Relaxed structures from a DFT study of the recoil ejection of Cl from the surface of amorphous HfO2 with 6.7 OH per nm², then modified (OH replaced by Cl: 0.8 per nm²)

They can include metastable forms, forms that only their symmetry keeps from distorting, and reference structures, such as a clean host or a free molecule. Many lattices were held, and may come from another functional. Learned potentials proposed many of the starting structures, and made any amorphous part.

A slab (1 Cl, 13 H, 28 Hf and 62 O atoms), relaxed in r2SCAN with the first 49 atoms held:
104
Lattice="11.0452 0 0 -0.3012 10.8186 0 0 0 26.9" pbc="T T F"
H 3.936 6.808 2
O 4.147 7.473 2.655
H 0.503 1.544 3.021
H 2.618 3.776 3.006
O 1.034 0.885 3.479
O 1.971 3.436 3.627
H 6.892 8.544 3.691
O 1.544 9.102 3.869
O 9.528 8.735 4.066
Hf 3.057 7.979 4.209
H 4.377 10.627 4.22
O 2.018 6.307 4.3
O 4.565 9.685 4.311
O 6.901 8.257 4.61
Hf -0.088 9.996 4.559
O 10.165 4.413 4.75
Hf 2.333 1.742 4.914
O 4.261 1.958 4.916
Hf 1.026 4.792 4.981
H 6.879 6.044 4.958
O 9.872 0.572 5.287
O 6.962 5.309 5.578
O 7.571 2.533 5.751
Hf 8.725 8.243 5.782
O 1.72 0.124 5.932
Hf 5.617 9.168 6.042
O 1.548 3.061 6.129
Hf 8.717 4.309 6.109
O 3.958 7.954 6.117
Hf 5.618 2.347 6.356
O 9.403 6.454 6.389
O 10.53 9.066 6.431
O 5.564 0.263 6.567
Hf 8.797 1.012 6.78
O 7.66 9.826 6.836
O 0.983 5.385 6.872
O 5.046 4.194 6.951
O 6.887 7.56 6.973
O 9.74 2.813 7.215
Hf 6.206 5.764 7.69
O 1.466 8.172 7.661
Hf 0.733 10.249 7.7
Hf -0.152 6.857 7.828
Hf 0.517 3.438 7.92
O 7.726 4.499 7.956
O 4.279 2.079 8.061
O 6.846 1.814 8.203
Hf 3.387 7.977 8.179
O 5.192 9.052 8.168
O 9.95 0.168 8.257
O 0.963 1.474 8.33
O 4.178 6.116 8.325
O 2.795 10.169 8.545
Hf 5.156 0.3 8.627
O 10.307 5.039 8.591
Hf 7.381 8.693 8.74
Hf 4.028 4.005 8.751
O 9.411 8.089 8.779
O 2.099 3.838 9.15
O 6.746 6.882 9.46
O 6.678 10.45 9.485
Hf 7.471 3.124 9.612
O 5.763 4.239 9.612
O 0.451 9.907 9.721
O 0.395 6.866 9.906
Hf 10.783 1.063 9.978
O 8.854 1.725 10.246
O -0.07 3.151 10.218
O 3.013 8.107 10.233
O 4.408 0.194 10.508
Hf 10.223 5.151 10.57
Hf 10.158 8.593 10.732
Hf 2.251 10.091 10.742
O 8.28 4.695 10.791
O 7.953 8.76 10.807
H 5.785 4.894 10.917
O 3.197 5.178 11.001
Hf 7.914 0.13 11.121
O 1.566 1.223 11.054
O 6.562 1.859 11.083
Hf 1.852 3.317 11.15
O 3.892 2.862 11.332
Hf 7.429 6.694 11.37
Hf 1.925 6.802 11.361
O 9.624 10.516 11.362
O 9.463 6.836 11.585
O 0.75 5.051 11.791
O 5.858 5.343 11.843
O 0.994 8.603 11.841
Hf 4.943 1.314 12.09
Hf 4.17 4.628 12.744
O 3.126 10.667 12.679
O 6.246 10.688 12.674
O 6.721 7.685 12.942
H 6.18 9.759 12.98
O 2.985 6.427 13.134
O 2.339 3.598 13.225
H 2.556 10.675 13.458
O 5.049 2.792 13.574
H 1.674 4.16 13.645
H 6.224 7.211 13.628
H 3.129 6.874 13.976
H 5.49 2.933 14.42
Cl 5.059 5.453 14.935
